Relaxed structures: Tl2VCS

The amount of Pb in Tl2VCS was varied, by putting it in place of one Tl atom in cells of 35, 20 and 10 atoms. In each cell the atoms and the lattice relaxed.

Tl2VCS (P-6m2), spin-polarized, relaxed in PBE (Quantum ESPRESSO):
{"group": "P-6m2", "cell": {"a": 3.526, "c": 9.499}, "sites": [["C", "1b", 0, 0, 0.5], ["S", "1a", 0, 0, 0], ["Tl", "2h", "1/3", "2/3", 0.2045], ["V", "1d", "1/3", "2/3", 0.5]]}

Pb substituting for Tl in Tl2VCS (P-6m2), 7.14% Pb, spin-polarized, relaxed in PBE (Quantum ESPRESSO):
{"group": "P3", "cell": {"a": 9.325, "c": 9.55}, "sites": [["C", "1b", "1/3", "2/3", 0.5025], ["C", "3d", 0.0485, 0.8102, 0.5034], ["C", "3d", 0.4762, 0.095, 0.4938], ["Pb", "1c", "2/3", "1/3", 0.1941], ["S", "1b", "1/3", "2/3", 0.995], ["S", "3d", 0.048, 0.8093, 0.9956], ["S", "3d", 0.4753, 0.0942, 0.0131], ["Tl", "1c", "2/3", "1/3", 0.7919], ["Tl", "3d", 0.0936, 0.6169, 0.7932], ["Tl", "3d", 0.1012, 0.6258, 0.2052], ["Tl", "3d", 0.233, 0.0467, 0.2077], ["Tl", "3d", 0.2389, 0.0475, 0.7959], ["V", "1c", "2/3", "1/3", 0.4923], ["V", "3d", 0.0953, 0.6193, 0.4984], ["V", "3d", 0.2383, 0.0479, 0.5018]]}

Pb substituting for Tl in Tl2VCS (P-6m2), 12.5% Pb, spin-polarized, relaxed in PBE (Quantum ESPRESSO):
{"group": "P3m1", "cell": {"a": 7.037, "c": 9.604}, "sites": [["C", "1b", "1/3", "2/3", 0.4925], ["C", "3d", 0.3335, 0.1667, 0.5046], ["Pb", "1a", 0, 0, 0.8032], ["S", "1b", "1/3", "2/3", 0.0127], ["S", "3d", 0.3345, 0.1672, 0.9878], ["Tl", "1a", 0, 0, 0.2033], ["Tl", "3d", 0.0069, 0.5035, 0.7929], ["Tl", "3d", 0.5017, 0.0034, 0.2078], ["V", "1a", 0, 0, 0.5006], ["V", "3d", 0.0003, 0.5002, 0.5028]]}

Pb substituting for Tl in Tl2VCS (P-6m2), 25% Pb, spin-polarized, relaxed in PBE (Quantum ESPRESSO):
10
Lattice="3.5153 -0.0023 0.1603 -1.7596 3.0478 0 0.889 0.5136 19.1086" pbc="T T T"
S 1.505 2.881 0.18
Tl -0.34 1.816 1.999
V -0.466 1.743 4.812
C 1.293 2.759 4.876
Pb 1.174 2.69 7.5
S 1.07 0.598 9.772
Tl 0.988 2.582 11.592
C 0.86 0.477 14.346
V 0.861 2.509 14.346
Tl 0.726 2.432 17.217
